Relaxed structures from a DFT study of these cases:
- bulk tetragonal (P4mm) BaTiO3; stress-free
- bulk CsCl-type IrAl; stress-free
- a shorted capacitor of tetragonal (P4mm) BaTiO3 (001) between Ir-ended IrAl(001) electrodes; 16 cation planes thick, ending in TiO2 below and BaO above, CsCl-type IrAl strained to fit the film, abrupt single-domain model

They can include metastable forms, forms that only their symmetry keeps from distorting, and reference structures, such as a clean host or a free molecule. Many lattices were held, and may come from another functional. Learned potentials proposed many of the starting structures, and made any amorphous part.

A periodic stack of film and electrode (6 Al, 8 Ba, 8 Ir, 24 O and 8 Ti atoms), relaxed in r2SCAN+rVV10 with its third lattice vector free:
54
Lattice="3.9652 0 0 0 3.9652 0 0 1.9826 45.3161" pbc="T T T"
O 0 1.983 1.889
O 1.983 3.965 1.888
Ti 1.983 1.983 2.044
O 1.983 1.983 3.871
Ba 0 3.965 4.019
O 0 1.983 5.972
O 1.983 3.965 5.971
Ti 1.983 1.983 6.129
O 1.983 1.983 7.954
Ba 0 3.965 8.099
O 0 1.983 10.053
O 1.983 3.965 10.052
Ti 1.983 1.983 10.21
O 1.983 1.983 12.034
Ba 0 3.965 12.179
O 0 1.983 14.13
O 1.983 3.965 14.129
Ti 1.983 1.983 14.287
O 1.983 1.983 16.111
Ba 0 3.965 16.255
O 0 1.983 18.204
O 1.983 3.965 18.204
Ti 1.983 1.983 18.36
O 1.983 1.983 20.184
Ba 0 3.965 20.329
O 0 1.983 22.278
O 1.983 3.965 22.278
Ti 1.983 1.983 22.433
O 1.983 1.983 24.254
Ba 0 3.965 24.406
O 0 1.983 26.379
O 1.983 3.965 26.38
Ti 1.983 1.983 26.527
O 1.983 1.983 28.319
Ba 0 3.965 28.486
Ir 1.983 1.983 31.635
Ir 0 3.965 31.675
Al 0 1.983 33.191
Al 1.983 3.965 33.19
Ir 1.983 1.983 34.889
Ir 0 3.965 34.893
Al 0 1.983 36.449
Al 1.983 3.965 36.446
Ir 1.983 1.983 38.057
Ir 0 3.965 38.062
Al 1.983 3.965 39.628
Al 0 1.983 39.659
Ir 1.983 1.983 41.12
Ir 0 3.965 41.123
O 1.983 1.983 43.187
O 0 3.965 43.194
Ti 1.983 3.965 43.264
O 1.983 3.965 45.11
Ba 0 1.983 45.262

A periodic stack of film and electrode (6 Al, 8 Ba, 8 Ir, 24 O and 8 Ti atoms), relaxed in r2SCAN+rVV10 with its third lattice vector free:
54
Lattice="3.9652 0 0 0 3.9652 0 0 -1.9826 44.2974" pbc="T T T"
O 1.983 0 1.827
O 0 1.983 1.827
Ti 1.983 1.983 1.977
O 1.983 1.983 3.796
Ba 0 0 3.95
O 1.983 0 5.898
O 0 1.983 5.898
Ti 1.983 1.983 6.054
O 1.983 1.983 7.884
Ba 0 0 8.012
O 1.983 0 9.965
O 0 1.983 9.966
Ti 1.983 1.983 10.111
O 1.983 1.983 11.946
Ba 0 0 12.069
O 1.983 0 14.023
O 0 1.983 14.024
Ti 1.983 1.983 14.162
O 1.983 1.983 16.002
Ba 0 0 16.122
O 1.983 0 18.081
O 0 1.983 18.081
Ti 1.983 1.983 18.215
O 1.983 1.983 20.061
Ba 0 0 20.175
O 1.983 0 22.139
O 0 1.983 22.138
Ti 1.983 1.983 22.267
O 1.983 1.983 24.122
Ba 0 0 24.221
O 1.983 0 26.183
O 0 1.983 26.183
Ti 1.983 1.983 26.295
Ba 0 0 28.243
O 1.983 1.983 28.171
O 1.983 0 30.135
O 0 1.983 30.13
Ti 1.983 1.983 30.27
Ir 1.983 0 32.211
Ir 0 1.983 32.205
Al 0 0 33.66
Al 1.983 1.983 33.712
Ir 1.983 0 35.287
Ir 0 1.983 35.271
Al 0 0 36.872
Al 1.983 1.983 36.877
Ir 0 1.983 38.429
Ir 1.983 0 38.465
Al 0 0 40.077
Al 1.983 1.983 40.078
Ir 0 1.983 41.462
Ir 1.983 0 41.715
O 1.983 0 43.79
Ba 0 1.983 44.252
